Relaxed point defects in BeSnB2O6 (R-3)

Each is one defect in a periodic cell, named by the atoms that it adds and removes. Nearby atoms may have rearranged, and its site needn't be the most stable one. Unless it was free, the lattice is the bulk crystal's, which may come from another functional.

One O vacancy (B26Be13O77Sn13), relaxed in r2SCAN:
129
Lattice="2.2758 9.1974 4.7186 9.1031 2.6278 -4.7186 -6.8273 6.5696 -4.7186" pbc="T T T"
Sn -0.043 7.789 -7.187
Sn 2.292 11.737 -6.991
Sn 4.282 8.237 -6.839
O -0.893 9.208 -6.009
O -2.898 7.967 -5.902
O 1.553 7.996 -5.867
B -2.244 9.192 -5.923
O 5.926 5.368 -5.809
O -0.785 6.393 -5.84
B 4.562 13.05 -5.799
O 1.444 13.239 -5.779
O 3.826 14.234 -5.8
B 4.547 5.245 -5.729
O 3.715 6.302 -5.669
O 6.335 7.976 -5.725
O 3.907 11.829 -5.725
O 1.382 10.41 -5.604
B 1.344 9.131 -5.187
Be 6.815 6.642 -5.012
Be 2.373 14.492 -4.979
Be -2.518 6.632 -4.887
Be 2.35 6.284 -4.713
Be 4.457 18.195 -4.723
Be -0.013 11.022 -4.649
Be 4.547 10.666 -4.25
O -3.722 6.826 -3.785
O 0.821 9.008 -3.826
O 5.098 16.969 -3.766
B 0.048 7.791 -3.671
B -4.494 7.924 -3.671
O -1.443 10.741 -3.673
B -2.252 11.862 -3.663
B 4.536 15.754 -3.676
O 7.588 2.73 -3.637
B 2.257 3.891 -3.565
O 5.483 3.872 -3.632
B 6.858 3.903 -3.585
O 2.866 5.123 -3.572
O 0.774 6.659 -3.565
O 5.321 6.795 -3.554
O -1.282 7.878 -3.591
O 3.197 7.872 -3.607
B 4.566 7.926 -3.626
O -3.912 9.186 -3.645
O 5.157 9.196 -3.618
O 7.569 10.724 -3.612
O 5.454 11.8 -3.556
B 6.832 11.859 -3.626
O -1.679 13.114 -3.598
O 3.165 15.598 -3.649
O 0.873 3.826 -3.537
O -1.666 5.17 -3.482
O 7.801 7.806 -3.532
O 3.05 10.676 -3.541
O 0.921 11.8 -3.538
B 2.302 11.851 -3.532
O 2.929 13.042 -3.467
O 0.686 14.624 -3.52
O 5.327 14.618 -3.525
O 7.49 5.101 -3.443
O -5.846 7.776 -3.447
Sn 4.591 5.267 -2.38
Sn -2.253 9.21 -2.409
Sn 6.879 9.215 -2.407
Sn -0.024 5.231 -2.297
Sn 2.403 9.167 -2.258
Sn -0.006 13.183 -2.272
Sn 4.551 13.167 -2.247
O 3.862 3.78 -1.195
O 3.619 6.629 -1.182
O -2.981 7.702 -1.23
O 6.156 7.804 -1.157
O -0.557 9.274 -1.197
O -3.199 10.511 -1.203
B 0.058 10.518 -1.157
O 1.425 10.555 -1.168
O 10.48 10.592 -1.152
O -0.694 11.64 -1.181
O -2.885 13.227 -1.162
O -0.652 1.378 -1.067
O 1.627 5.312 -1.086
O 6.232 5.458 -1.069
B 2.268 6.518 -1.105
B -2.221 6.581 -1.084
O -0.829 6.697 -1.084
B 6.889 6.676 -1.097
O 1.516 7.701 -1.122
O 8.531 9.26 -1.12
B 9.122 10.494 -1.116
O 5.986 10.597 -1.122
O 8.347 11.631 -1.138
O 3.856 11.651 -1.096
O 6.272 13.168 -1.103
B -2.324 14.463 -1.07
O -0.943 14.567 -1.076
O -3.087 15.602 -1.131
B -0.025 2.594 -1.006
O 1.337 2.684 -1.045
O -0.779 3.75 -1.042
O 4.006 9.284 -1.034
B 4.615 10.524 -1.041
O 1.648 13.221 -1.015
B 2.241 14.454 -1.021
O 3.629 14.535 -1.036
Be 0.015 7.93 -0.34
Be 6.902 11.758 -0.136
Be 2.234 3.941 0.262
Be 4.502 7.983 0.302
Be 2.208 11.909 0.297
Be -2.26 11.925 0.578
O 7.403 10.406 1.027
O 3.207 5.167 1.092
O 3.015 8.083 1.11
O 0.878 9.145 1.125
O 5.39 9.132 1.147
B 2.236 9.228 1.103
B 6.77 9.187 1.088
O -1.663 10.472 1.136
O 2.842 10.466 1.144
O 0.795 4.062 1.191
B 0.056 5.236 1.17
O 0.692 6.445 1.203
O 0.723 12.007 1.164
O 5.269 11.952 1.168
O -1.412 13.102 1.206
B -0.056 13.182 1.186
Sn 2.322 6.542 2.373
Sn 0.011 10.514 2.393
Sn 4.492 10.533 2.409
